Relaxed point defects in In4Al4S5Se3 (Cc)

Each is one defect in a periodic cell, named by the atoms that it adds and removes. Nearby atoms may have rearranged, and its site needn't be the most stable one. Unless it was free, the lattice is the bulk crystal's, which may come from another functional.

Al in place of one S atom (Al17In16S19Se12, charge -2, atomic moments summing to 0.4 μB), loosely relaxed in r2SCAN:
64
Lattice="0 -10.414 0 -10.5558 0 -0.0003 2.3369 0 -15.6586" pbc="T T T"
Se -6.052 -9.665 -14.576
Se 1.725 -7.174 -14.571
Se -3.627 -2.029 -14.616
Se -0.83 -4.42 -14.479
In -6.209 -3.968 -14.128
In -4.235 -6.512 -13.862
In -0.519 -9.343 -13.513
In -8.073 -1.747 -13.48
Al 0.515 -5.766 -13.068
Al -4.681 -0.525 -13.101
Al -7.539 -8.554 -13.04
Al -2.26 -3.194 -13.048
S -3.403 -9.585 -11.866
S -8.681 -4.418 -11.858
S -6.226 -7.095 -11.817
S -1.058 -1.767 -11.789
S -0.845 -6.944 -11.718
S -3.426 -4.564 -11.686
S -5.903 -1.765 -11.656
Al 1.7 -10.253 -11.579
Al -7.467 -5.744 -10.494
Al 0.268 -8.46 -10.418
Al -4.758 -3.253 -10.42
Al -2.327 -0.511 -10.399
In 1.127 -2.288 -10.007
In -6.691 -9.374 -9.88
In -3.771 -7.594 -9.669
In -1.213 -4.606 -9.614
S -6.148 -4.494 -9.188
S -1.314 -9.405 -9.06
Se -8.749 -7.163 -9.011
Se -3.424 -1.995 -8.874
Se -4.721 -8.485 -6.627
Se -1.952 -6.068 -6.57
Se 0.497 -3.254 -6.647
Se -7.216 -0.848 -6.643
In 0.077 -8.324 -6.2
In -5.179 -3.08 -6.23
In -6.864 -6.287 -6.074
In -1.619 -1.083 -6.082
Al -5.954 -9.889 -5.155
Al -8.663 -2.048 -5.165
Al -3.377 -7.273 -5.082
Al -0.689 -4.646 -5.134
S -7.289 -8.522 -3.969
S -9.873 -6.01 -4.009
S -2.029 -3.279 -3.957
S -4.679 -5.893 -3.881
S -7.264 -3.295 -3.919
S -4.63 -0.773 -3.901
S -9.923 -0.671 -3.887
S -1.998 -8.5 -3.799
Al -8.577 -4.686 -2.749
Al -3.325 -9.882 -2.613
Al -5.957 -7.273 -2.638
Al -0.688 -2.021 -2.649
In -9.56 -8.165 -1.896
In -7.658 -1.08 -1.771
In -4.148 -3.014 -1.732
In -2.487 -6.327 -1.562
S -7.409 -6.068 -1.409
S -2.096 -0.861 -1.324
Se -9.849 -3.353 -1.236
Se -4.606 -8.517 -1.102

Al in place of one Se atom (Al17In16S20Se11, charge +1), relaxed in r2SCAN:
64
Lattice="0 -10.414 0 -10.5558 0 -0.0003 2.3369 0 -15.6586" pbc="T T T"
Se -6.186 -9.483 -14.462
Se 1.509 -7.08 -14.489
Se -3.535 -1.674 -14.496
Se -0.789 -4.225 -14.311
In -3.938 -7.442 -14.131
In -5.704 -4.06 -13.872
In 1.405 -2.137 -13.731
In -0.471 -9.301 -13.624
Al -7.569 -8.19 -13.005
Al -4.93 -0.465 -13.002
Al 0.424 -5.686 -12.867
Al -2.256 -2.939 -12.95
S -6.116 -6.815 -11.937
S -6.203 -1.865 -11.805
S -3.528 -4.36 -11.74
S -0.814 -7.069 -11.565
S 1.733 -4.357 -11.628
S -0.964 -1.673 -11.579
S -8.658 -9.524 -11.518
S -3.833 -9.539 -11.522
Al -4.83 -3.036 -10.452
Al -7.356 -5.622 -10.409
Al -2.362 -0.405 -10.342
Al 0.474 -8.34 -10.158
In -6.095 -8.767 -9.921
In -3.013 -6.966 -9.71
In -1.306 -3.916 -9.617
In -8.396 -2.098 -9.585
S -1.198 -9.387 -9.075
S -6.215 -4.163 -9.122
Se -3.487 -1.871 -8.858
Al -8.23 -7.292 -8.616
Se 0.463 -3.314 -6.754
Se -4.616 -8.822 -6.737
Se -1.929 -6.209 -6.689
Se -7.267 -0.943 -6.667
In 0.111 -8.559 -6.457
In -6.812 -7.112 -6.198
In -5.117 -3.193 -6.156
In -1.686 -1.106 -5.95
Al -5.912 -10.122 -5.177
Al -3.389 -7.41 -5.245
Al -0.68 -4.766 -5.234
Al -8.725 -2.13 -5.193
S -5.019 -6.063 -4.373
S -7.321 -8.714 -4.091
S -9.805 -6.067 -4.101
S -2.051 -3.467 -4
S -7.339 -3.312 -3.874
S -4.585 -0.92 -3.883
S 0.524 -0.793 -3.906
S -2.071 -8.477 -3.775
Al -6.058 -7.337 -2.775
Al -8.633 -4.745 -2.713
Al -0.764 -2.174 -2.652
Al -3.337 -9.947 -2.621
In -9.698 -8.261 -2.093
In -4.269 -3.045 -1.787
In -7.869 -1.197 -1.792
In -2.49 -6.272 -1.686
S -7.422 -6.168 -1.446
S -2.164 -0.97 -1.331
Se -4.642 -8.479 -1.227
Se -9.947 -3.442 -1.163

Al in place of one Se atom (Al17In16S20Se11, charge +3), relaxed in r2SCAN:
64
Lattice="0 -10.414 0 -10.5558 0 -0.0003 2.3369 0 -15.6586" pbc="T T T"
Se -3.46 -1.81 -14.61
Se -6.045 -9.459 -14.477
Se -0.762 -4.293 -14.516
In -4.011 -7.041 -14.067
In -0.953 -9.783 -13.802
In -5.627 -4.04 -13.837
In 1.666 -1.867 -13.595
Al 0.658 -5.662 -13.127
Al -4.701 -0.479 -13.08
Al -2.155 -3.005 -13.022
Al -7.096 -8.621 -12.597
S -0.631 -7.138 -12.05
S -3.331 -9.585 -11.873
S -8.68 -4.375 -11.761
S -3.425 -4.402 -11.795
S -6.027 -1.821 -11.848
S -8.716 -9.748 -11.699
S -0.786 -1.807 -11.698
S -6.022 -6.995 -11.629
Al 0.552 -8.296 -10.527
Al -4.724 -3.082 -10.477
Al -7.399 -5.659 -10.425
Al -2.131 -0.456 -10.448
In -2.943 -7.155 -9.953
In -1.169 -4.068 -9.617
In -8.274 -2.161 -9.561
In -6.514 -9.368 -9.216
S -0.928 -9.398 -9.236
S -6.167 -4.242 -9.179
Se -8.656 -7.084 -8.95
Se -3.357 -1.85 -8.947
Se -4.872 -8.476 -6.655
Se 0.495 -3.327 -6.656
Se -2.015 -6.162 -6.626
Se -7.304 -0.954 -6.519
In -0.048 -8.502 -6.413
In -5.171 -3.186 -6.09
In -1.568 -1.162 -5.991
In -7.224 -6.191 -5.947
Al -6.036 -9.891 -5.156
Al -3.472 -7.313 -5.151
Al -0.741 -4.755 -5.185
Al -8.747 -2.168 -5.039
S -9.921 -6.086 -3.996
S -2.115 -3.398 -4.009
S -7.38 -8.589 -3.879
S -2.135 -8.556 -3.756
S -4.794 -0.817 -3.834
S -4.622 -5.989 -3.687
S -7.397 -3.373 -3.686
S 0.546 -0.846 -3.706
Al -3.413 -10.014 -2.564
Al -8.696 -4.836 -2.589
Al -0.869 -2.19 -2.583
Al -6.075 -7.332 -2.546
In -9.788 -8.378 -2.096
In -2.679 -6.668 -1.909
In -7.34 -0.841 -1.946
In -4.348 -3.149 -1.802
S -7.498 -6.185 -1.256
S -2.24 -1.001 -1.269
Se -4.61 -8.534 -1.034
Se -10.21 -3.681 -1.03
Al -1.033 -5.504 -0.012

Al in place of one Se atom (Al17In16S20Se11, charge -1), loosely relaxed in r2SCAN:
64
Lattice="0 -10.414 0 -10.5558 0 -0.0003 2.3369 0 -15.6586" pbc="T T T"
In 0.255 -8.086 -15.389
Al -8.204 -6.409 -14.779
Se -3.926 -2.22 -14.614
Se -1.055 -4.492 -14.453
Se -6.198 -9.764 -14.436
In -5.955 -4.301 -13.818
In -3.939 -7.597 -13.678
In 1.18 -2.152 -13.646
Al -7.615 -8.333 -13.134
Al 0.406 -5.82 -13.098
Al -2.503 -3.309 -13.049
Al -5.005 -0.797 -13.028
S -0.979 -7.263 -12.004
S 1.672 -9.805 -11.94
S -3.774 -9.849 -11.75
S -3.763 -4.699 -11.781
S -6.336 -2.179 -11.835
S -1.129 -2.07 -11.762
S -6.306 -7.225 -11.588
S 1.471 -4.511 -11.548
Al 0.309 -8.543 -10.688
Al -2.377 -0.673 -10.512
Al -7.67 -5.857 -10.408
Al -4.983 -3.354 -10.432
In -6.8 -9.468 -9.783
In -1.263 -4.338 -9.765
In -2.937 -7.397 -9.674
In -8.366 -2.197 -9.536
S -1.094 -9.68 -9.327
S -6.447 -4.446 -9.112
Se -8.938 -7.347 -9.035
Se -3.562 -2.1 -8.982
Se -4.629 -8.422 -6.697
Se 0.625 -3.27 -6.672
Se -7.145 -0.847 -6.589
Se -1.894 -6.019 -6.49
In -1.419 -0.911 -6.107
In -6.766 -6.277 -6.032
In -5.05 -3.025 -5.927
In 0.262 -8.193 -5.745
Al -5.865 -9.793 -5.206
Al -0.666 -4.531 -5.115
Al -8.591 -2.046 -5.117
Al -3.32 -7.256 -5.045
S -1.969 -3.004 -4.087
S -7.201 -8.443 -3.986
S -4.674 -5.876 -3.879
S -4.711 -0.746 -3.863
S -9.861 -0.602 -3.932
S -7.261 -3.292 -3.817
S -2.018 -8.507 -3.729
S 0.487 -5.856 -3.68
Al -3.346 -9.914 -2.598
Al -5.925 -7.204 -2.576
Al -8.562 -4.589 -2.568
Al -0.64 -1.859 -2.631
In -3.999 -3.63 -1.9
In -7.433 -0.377 -1.923
In -1.413 -5.287 -1.408
In -9.423 -8.144 -1.305
S -7.336 -5.997 -1.284
S -2.038 -0.748 -1.267
Se -9.907 -3.208 -1.097
Se -4.726 -8.648 -1.038

Al in place of one Se atom (Al17In16S20Se11, charge -3), loosely relaxed in r2SCAN:
64
Lattice="0 -10.414 0 -10.5558 0 -0.0003 2.3369 0 -15.6586" pbc="T T T"
Al 2.103 -6.661 -14.81
In 0.354 -8.813 -14.51
Se -3.67 -2.06 -14.504
Se -6.332 -9.955 -14.34
Se -0.902 -4.446 -14.338
In -5.389 -5.422 -14.029
In -7.907 -3.609 -13.923
In 0.843 -1.194 -13.742
Al -7.566 -8.399 -13.021
Al 0.474 -5.872 -13
Al -2.356 -3.223 -12.958
Al -4.879 -0.773 -12.952
S -0.821 -7.422 -11.946
S -3.651 -9.799 -11.664
S -8.655 -9.868 -11.576
S -6.206 -7.161 -11.647
S -3.498 -4.64 -11.605
S -6.158 -2.062 -11.589
S -0.975 -2.006 -11.613
S 1.529 -4.585 -11.399
Al 0.446 -8.565 -10.464
Al -2.296 -0.637 -10.41
Al -7.548 -5.909 -10.335
Al -4.838 -3.354 -10.339
In -3.029 -7.419 -9.974
In -6.325 -9.523 -9.717
In -8.353 -2.235 -9.666
In -1.215 -4.286 -9.635
S -1.044 -9.653 -9.172
S -6.28 -4.528 -9.062
Se -8.793 -7.336 -8.874
Se -3.436 -2.083 -8.845
Se -4.567 -8.491 -6.773
Se 0.597 -3.266 -6.763
Se -7.074 -0.886 -6.695
Se -1.833 -6.079 -6.644
In -6.844 -6.364 -6.105
In -1.556 -0.993 -6.105
In -5.01 -3.088 -6.008
In 0.274 -8.266 -5.896
Al -5.787 -9.869 -5.269
Al -3.271 -7.269 -5.178
Al -0.586 -4.657 -5.212
Al -8.554 -2.071 -5.247
S -7.156 -8.562 -4.068
S -4.684 -5.917 -4.059
S -1.926 -3.244 -4.079
S -7.205 -3.328 -3.989
S -4.527 -0.766 -3.985
S -9.853 -0.68 -4.038
S -9.876 -5.984 -3.941
S -1.95 -8.451 -3.811
Al -8.508 -4.664 -2.755
Al -3.232 -9.905 -2.666
Al -5.873 -7.287 -2.721
Al -0.598 -1.996 -2.735
In -3.984 -3.744 -1.983
In -7.756 -0.46 -1.865
S -7.251 -6.027 -1.461
S -1.941 -0.816 -1.404
Se -9.732 -3.224 -1.296
Se -4.537 -8.531 -1.161
In -2.279 -6.267 -1.183
In -9.352 -8.149 -1.139

Al in place of one Se atom (Al17In16S20Se11, charge +2, atomic moments summing to 0.4 μB), relaxed in r2SCAN:
64
Lattice="0 -10.414 0 -10.5558 0 -0.0003 2.3369 0 -15.6586" pbc="T T T"
Se -3.559 -1.83 -14.602
Se -0.782 -4.142 -14.512
Se -6.043 -9.384 -14.419
In 1.296 -1.901 -13.961
In -3.979 -6.911 -13.9
In -5.739 -3.986 -13.778
In -0.909 -9.614 -13.734
Al 0.668 -5.638 -13.311
Al -4.705 -0.453 -13.067
Al -2.211 -2.999 -13.012
Al -7.123 -8.577 -12.545
S -0.662 -7.052 -12.114
S -3.326 -9.545 -11.884
S -8.601 -4.397 -11.915
S -6.058 -1.766 -11.836
S -8.786 -9.685 -11.726
S -3.469 -4.375 -11.732
S -0.832 -1.796 -11.68
S -5.992 -7.02 -11.535
Al 0.503 -8.208 -10.568
Al -7.42 -5.63 -10.457
Al -4.774 -3.023 -10.459
Al -2.14 -0.417 -10.45
In -2.956 -7.177 -9.771
In -8.41 -2.201 -9.754
In -1.222 -4.037 -9.64
S -0.945 -9.343 -9.256
S -6.244 -4.181 -9.188
In -6.644 -9.381 -9.15
Se -8.727 -6.998 -8.979
Se -3.38 -1.808 -8.942
Se -4.747 -8.548 -6.713
Se 0.548 -3.385 -6.653
Se -1.895 -6.249 -6.609
Se -7.268 -0.98 -6.528
In 0.04 -8.583 -6.229
In -5.152 -3.183 -6.07
In -7.222 -6.222 -5.977
In -1.582 -1.244 -5.961
Al -5.924 -9.949 -5.192
Al -3.392 -7.388 -5.162
Al -0.656 -4.815 -5.164
Al -8.7 -2.214 -5.041
S -7.294 -8.63 -3.991
S -9.832 -6.158 -3.989
S -2.095 -3.511 -4.015
S -4.645 -0.869 -3.925
S -2.054 -8.578 -3.736
S -4.573 -6.046 -3.73
S -7.335 -3.404 -3.712
S 0.517 -0.95 -3.72
Al -3.343 -10.061 -2.597
Al -6.018 -7.408 -2.616
Al -8.63 -4.845 -2.618
Al -0.867 -2.329 -2.567
In -2.706 -6.675 -1.881
In -7.896 -0.345 -1.907
In -4.53 -3.092 -1.78
In -9.658 -7.989 -1.475
S -7.392 -6.208 -1.301
S -2.206 -1.068 -1.279
Se -4.606 -8.623 -1.07
Se -10.173 -3.802 -1.019
Al -0.683 -5.979 -0.126

Al in place of one Se atom (Al17In16S20Se11, charge +4, atomic moments summing to 0.4 μB), relaxed in r2SCAN:
64
Lattice="0 -10.414 0 -10.5558 0 -0.0003 2.3369 0 -15.6586" pbc="T T T"
Se -3.364 -1.778 -14.622
Se -0.862 -4.483 -14.508
Se -6.078 -9.52 -14.432
In -4.016 -7.072 -14.06
In -1.018 -9.902 -13.869
In -5.567 -4.07 -13.875
In 1.811 -1.611 -13.584
Al -4.663 -0.514 -13.075
Al -2.141 -2.982 -12.988
Al 0.472 -5.604 -12.903
Al -7.016 -8.702 -12.483
S -0.664 -7.222 -11.997
S -3.302 -9.62 -11.862
S -8.498 -4.458 -11.936
S -6.011 -1.857 -11.876
S -3.399 -4.415 -11.798
S -0.731 -1.839 -11.687
S -8.682 -9.787 -11.609
S -5.921 -7.083 -11.533
Al 0.555 -8.339 -10.466
Al -4.721 -3.106 -10.485
Al -7.357 -5.729 -10.434
Al -2.097 -0.493 -10.444
In -2.971 -7.218 -9.865
In -1.244 -4.083 -9.497
In -8.356 -2.275 -9.516
S -0.92 -9.451 -9.188
S -6.161 -4.274 -9.195
In -6.522 -9.417 -9.137
Se -8.684 -7.051 -8.941
Se -3.352 -1.882 -8.946
Se -4.859 -8.455 -6.679
Se -1.996 -6.144 -6.634
Se 0.504 -3.321 -6.648
Se -7.302 -0.941 -6.536
In -0.007 -8.487 -6.382
In -5.174 -3.182 -6.191
In -7.249 -6.183 -5.972
In -1.568 -1.135 -6.012
Al -6.028 -9.87 -5.181
Al -3.467 -7.29 -5.176
Al -0.739 -4.74 -5.178
Al -8.744 -2.142 -5.041
S -9.946 -6.064 -3.958
S -2.109 -3.363 -4.019
S -7.377 -8.575 -3.902
S -4.776 -0.795 -3.869
S -2.134 -8.517 -3.751
S -4.62 -5.964 -3.707
S -7.409 -3.345 -3.672
S 0.557 -0.795 -3.726
Al -3.411 -9.999 -2.574
Al -6.087 -7.305 -2.568
Al -8.704 -4.815 -2.579
Al -0.879 -2.116 -2.609
In -9.768 -8.386 -2.081
In -2.724 -6.679 -1.962
In -4.439 -3.135 -2.018
In -7.368 -0.785 -1.968
S -7.495 -6.164 -1.26
S -2.246 -0.967 -1.27
Se -4.604 -8.501 -1.054
Se -10.215 -3.582 -1.025
Al -1.272 -5.221 -0.222

Al in place of one Se atom (Al17In16S20Se11, charge -2, atomic moments summing to 0.5 μB), loosely relaxed in r2SCAN:
64
Lattice="0 -10.414 0 -10.5558 0 -0.0003 2.3369 0 -15.6586" pbc="T T T"
Al 2.078 -6.681 -14.87
In 0.219 -8.703 -14.595
Se -3.655 -2.117 -14.521
Se -6.435 -10.05 -14.351
Se -0.921 -4.56 -14.363
In 2.077 -3.775 -14.278
In -5.469 -4.575 -13.857
In 0.972 -1.025 -13.77
Al -7.533 -8.367 -13.039
Al 0.433 -5.988 -12.964
Al -2.262 -3.231 -12.962
Al -4.922 -0.823 -12.973
S -0.88 -7.508 -11.941
S -3.674 -9.868 -11.715
S -6.172 -7.173 -11.658
S -3.457 -4.684 -11.681
S -6.152 -2.269 -11.742
S -8.642 -9.855 -11.598
S -0.915 -2 -11.649
S 1.511 -4.662 -11.436
Al 0.413 -8.619 -10.455
Al -2.301 -0.685 -10.45
Al -7.546 -5.952 -10.361
Al -4.806 -3.424 -10.371
In -3.122 -7.489 -10.013
In -6.402 -9.419 -9.667
In -8.253 -2.283 -9.685
In -1.152 -4.323 -9.612
S -1.077 -9.707 -9.177
S -6.267 -4.571 -9.092
Se -8.793 -7.382 -8.893
Se -3.443 -2.132 -8.892
Se -4.545 -8.5 -6.718
Se 0.632 -3.287 -6.737
Se -1.809 -6.085 -6.593
Se -7.069 -0.872 -6.646
In -6.776 -6.362 -6.07
In -1.496 -1.012 -6.145
In -5.001 -3.075 -6.004
In 0.358 -8.23 -5.831
Al -5.788 -9.856 -5.214
Al -0.567 -4.649 -5.174
Al -8.538 -2.082 -5.209
Al -3.261 -7.264 -5.13
S -1.906 -3.218 -4.064
S -7.142 -8.523 -4.014
S -4.66 -5.901 -3.994
S -9.83 -0.659 -4.022
S -7.186 -3.341 -3.947
S -4.545 -0.771 -3.926
S -9.904 -5.969 -3.836
S -1.942 -8.435 -3.729
Al -8.48 -4.667 -2.691
Al -0.583 -1.962 -2.731
Al -3.249 -9.905 -2.625
Al -5.869 -7.25 -2.648
In -3.958 -3.583 -1.97
In -7.694 -0.457 -1.863
In -2.177 -6.29 -1.464
S -7.249 -6.015 -1.355
S -1.969 -0.849 -1.377
Se -9.676 -3.141 -1.273
In -9.288 -8.159 -1.157
Se -4.53 -8.532 -1.103

Al in place of one Se atom (Al17In16S20Se11, charge -4, atomic moments summing to 0.4 μB), relaxed in r2SCAN:
64
Lattice="0 -10.414 0 -10.5558 0 -0.0003 2.3369 0 -15.6586" pbc="T T T"
Al -8.314 -6.652 -14.752
In 0.257 -8.75 -14.512
Se -3.66 -2.071 -14.48
Se -6.44 -10.128 -14.284
Se -0.852 -4.432 -14.321
In -5.455 -5.679 -14.087
In -7.682 -3.558 -13.855
In 1.071 -1.113 -13.81
Al -7.621 -8.478 -13.009
Al 0.538 -5.86 -13.015
Al -2.33 -3.232 -12.949
Al -4.876 -0.826 -12.916
S -0.759 -7.409 -11.932
S -3.648 -9.821 -11.665
S -6.232 -7.243 -11.62
S -3.459 -4.655 -11.589
S -0.954 -1.998 -11.613
S -8.648 -9.915 -11.466
S -6.131 -2.089 -11.507
S 1.592 -4.587 -11.411
Al 0.446 -8.572 -10.418
Al -2.285 -0.654 -10.405
Al -7.524 -5.93 -10.322
Al -4.799 -3.406 -10.297
In -3.059 -7.401 -10.021
In -6.312 -9.501 -9.684
In -1.169 -4.268 -9.661
In -8.423 -2.185 -9.712
S -1.067 -9.651 -9.153
S -6.215 -4.612 -9.036
Se -8.806 -7.31 -8.847
Se -3.411 -2.097 -8.826
Se -4.575 -8.458 -6.816
Se 0.555 -3.217 -6.78
Se -1.855 -6.057 -6.653
Se -7.114 -0.865 -6.735
In -6.849 -6.288 -6.178
In -1.583 -0.939 -6.084
In -5.006 -3.066 -5.969
In 0.275 -8.247 -5.845
Al -5.818 -9.837 -5.335
Al -8.592 -2.03 -5.262
Al -3.284 -7.263 -5.194
Al -0.613 -4.619 -5.231
S -7.231 -8.535 -4.174
S -4.703 -5.916 -4.086
S -1.953 -3.23 -4.077
S -4.557 -0.763 -4.083
S -9.894 -5.954 -3.984
S -7.239 -3.305 -4.042
S -9.882 -0.65 -4.033
S -1.992 -8.451 -3.815
Al -5.941 -7.294 -2.797
Al -8.544 -4.617 -2.791
Al -3.309 -9.907 -2.706
Al -0.626 -1.972 -2.73
In -3.95 -3.938 -1.926
In -7.653 -0.246 -1.879
S -7.226 -5.943 -1.54
S -1.991 -0.78 -1.431
Se -4.76 -8.654 -1.255
Se -9.79 -3.238 -1.305
In -9.225 -8.098 -0.984
In -2.207 -6.339 -0.994

Al in place of one In atom (Al17In15S20Se12, charge +2), loosely relaxed in r2SCAN:
64
Lattice="0 -10.414 0 -10.5558 0 -0.0003 2.3369 0 -15.6586" pbc="T T T"
Se 1.568 -7.205 -14.575
Se -3.498 -2.092 -14.629
Se -0.742 -4.408 -14.407
In 1.223 -2.109 -14.179
Se -5.849 -9.439 -13.953
In -5.685 -4.379 -14.023
In -0.602 -9.415 -13.931
Al -7.747 -8.344 -12.985
Al -2.216 -3.24 -12.96
Al -4.702 -0.911 -13.049
Al 0.454 -5.835 -12.938
S -6.277 -6.916 -11.857
S -3.332 -9.885 -11.825
S -6.096 -2.053 -11.773
S -8.782 -9.814 -11.677
S -0.834 -7.251 -11.732
S -3.506 -4.627 -11.737
S 1.717 -4.557 -11.586
S -0.881 -1.979 -11.615
Al -5.35 -8.948 -11.511
Al 0.477 -8.515 -10.411
Al -4.8 -3.313 -10.438
Al -7.486 -5.772 -10.296
Al -2.127 -0.673 -10.28
In -8.44 -2.22 -9.823
In -1.25 -4.216 -9.651
In -2.881 -7.231 -9.574
S -0.978 -9.588 -9.067
S -6.216 -4.42 -9.072
In -6.509 -9.314 -9.002
Se -3.451 -2.044 -8.88
Se -8.552 -7.393 -8.845
Se 0.465 -3.09 -6.936
Se -4.738 -8.408 -6.837
Se -7.125 -0.685 -6.841
Se -1.941 -5.996 -6.741
In -1.798 -0.872 -6.099
In 0.151 -8.305 -6.012
In -7.069 -6.025 -5.999
In -4.947 -3.144 -6.042
Al -0.661 -4.51 -5.365
Al -8.74 -1.885 -5.41
Al -5.924 -9.742 -5.252
Al -3.404 -7.134 -5.266
S -9.829 -5.8 -4.155
S -7.277 -8.397 -4.068
S -1.994 -3.185 -4.127
S -7.337 -3.052 -4.078
S -9.946 -0.532 -4.074
S -2.076 -8.399 -3.965
S -4.677 -5.783 -4.006
S -4.65 -0.671 -4.006
Al -8.576 -4.48 -2.813
Al -0.677 -1.909 -2.793
Al -3.373 -9.763 -2.699
Al -5.964 -7.137 -2.708
In -9.523 -7.908 -2.001
In -4.16 -2.979 -1.98
In -7.727 -0.854 -1.995
In -2.473 -6.222 -1.855
S -7.393 -5.879 -1.502
S -2.111 -0.773 -1.468
Se -9.851 -3.141 -1.289
Se -4.587 -8.362 -1.182

Al in place of one In atom (Al17In15S20Se12, charge +1, atomic moments summing to 0.5 μB), relaxed in r2SCAN:
64
Lattice="0 -10.414 0 -10.5558 0 -0.0003 2.3369 0 -15.6586" pbc="T T T"
Se 1.611 -7.077 -14.664
Se -3.514 -2.016 -14.702
Se -0.748 -4.336 -14.465
In -0.573 -9.363 -14.107
Se -5.748 -9.258 -14.094
In -5.775 -4.243 -14.064
In 1.368 -2.206 -13.918
Al -7.66 -8.217 -13.096
Al -4.691 -0.764 -13.139
Al 0.445 -5.772 -13.003
Al -2.225 -3.162 -13.032
S -3.184 -9.795 -12.03
S -6.239 -6.699 -12.032
S -6.097 -1.914 -11.871
S -8.787 -9.685 -11.841
S -0.877 -7.125 -11.796
S -3.505 -4.515 -11.767
Al -5.12 -8.659 -11.667
S 1.686 -4.459 -11.659
S -0.865 -1.938 -11.683
Al 0.483 -8.367 -10.526
Al -4.803 -3.165 -10.514
Al -7.485 -5.695 -10.4
Al -2.101 -0.577 -10.394
In -6.794 -9.775 -9.748
In -1.273 -4.188 -9.724
In -8.371 -2.184 -9.496
In -2.94 -7.344 -9.421
S -0.933 -9.509 -9.17
S -6.257 -4.276 -9.168
Se -8.502 -7.348 -8.999
Se -3.48 -1.873 -8.97
Se -4.79 -8.412 -6.771
Se 0.53 -3.207 -6.769
Se -1.934 -6.079 -6.668
Se -7.215 -0.814 -6.626
In -1.688 -0.977 -6.066
In 0.217 -8.301 -5.952
In -6.923 -6.193 -6.044
In -5.123 -3.053 -6.004
Al -0.677 -4.605 -5.254
Al -5.958 -9.793 -5.207
Al -3.419 -7.249 -5.209
Al -8.699 -2.006 -5.195
S -2.029 -3.232 -4.086
S -7.293 -8.427 -4.007
S -9.929 -5.917 -3.983
S -4.682 -5.854 -3.951
S -4.658 -0.704 -3.956
S -2.051 -8.46 -3.886
S 0.58 -0.626 -3.945
S -7.34 -3.196 -3.839
Al -8.63 -4.631 -2.666
Al -0.734 -1.992 -2.701
Al -3.359 -9.825 -2.646
Al -5.975 -7.179 -2.645
In -9.419 -8.153 -1.878
In -2.459 -6.216 -1.858
In -4.217 -3.024 -1.946
In -7.809 -0.976 -1.857
S -7.422 -6.014 -1.362
S -2.152 -0.842 -1.381
Se -9.92 -3.24 -1.19
Se -4.593 -8.426 -1.138

In in place of one S atom (Al16In17S19Se12, charge +1), relaxed in r2SCAN:
64
Lattice="0 -10.414 0 -10.5558 0 -0.0003 2.3369 0 -15.6586" pbc="T T T"
Se -3.538 -2.035 -14.463
Se -6.117 -9.588 -14.426
Se 1.707 -7.19 -14.4
In -4.689 -6.968 -14.238
In 0.269 -9.991 -14.111
Se -0.878 -4.73 -14.109
In 1.203 -2.626 -13.918
In -5.631 -4.061 -13.684
In -1.876 -7.846 -13.634
Al -4.768 -0.561 -13.014
Al -7.502 -8.391 -12.875
Al -2.245 -3.226 -12.836
Al 0.487 -6.105 -12.572
S -3.504 -9.615 -11.764
S -6.105 -1.923 -11.786
S -8.723 -4.459 -11.697
S -8.811 -9.697 -11.61
S -6.144 -7.137 -11.566
S -3.539 -4.552 -11.56
S -0.858 -1.908 -11.632
Al 0.436 -8.04 -10.672
Al -2.148 -0.449 -10.487
Al -7.401 -5.689 -10.357
Al -4.783 -3.104 -10.36
In -8.409 -2.186 -9.68
In -6.719 -9.342 -9.481
In -3.48 -7.469 -9.538
In -1.237 -4.077 -9.5
S -1.04 -9.227 -9.374
S -6.225 -4.255 -9.069
Se -8.718 -7.067 -8.891
Se -3.353 -1.832 -8.911
Se -4.768 -8.392 -6.674
Se 0.526 -3.194 -6.683
Se -1.969 -6.002 -6.629
Se -7.192 -0.848 -6.59
In -0.025 -8.38 -6.506
In -5.133 -3.099 -6.126
In -7.025 -6.169 -5.945
In -1.606 -0.982 -5.931
Al -5.952 -9.818 -5.163
Al -0.665 -4.617 -5.183
Al -3.403 -7.194 -5.136
Al -8.658 -2.021 -5.127
S -7.294 -8.469 -3.957
S -9.873 -5.92 -3.953
S -1.983 -3.25 -3.956
S -4.601 -0.721 -3.941
S -2.032 -8.433 -3.832
S -4.657 -5.844 -3.831
S -7.314 -3.254 -3.793
S -9.923 -0.656 -3.841
Al -3.326 -9.828 -2.633
Al -5.968 -7.23 -2.613
Al -8.637 -4.637 -2.589
Al -0.665 -2.02 -2.588
In -9.725 -8.251 -2.134
In -4.319 -2.992 -2.012
In -2.418 -6.222 -1.766
In -7.662 -1.039 -1.748
S -2.114 -0.815 -1.351
S -7.387 -6.044 -1.329
Se -4.605 -8.488 -1.092
Se -9.872 -3.267 -1.046
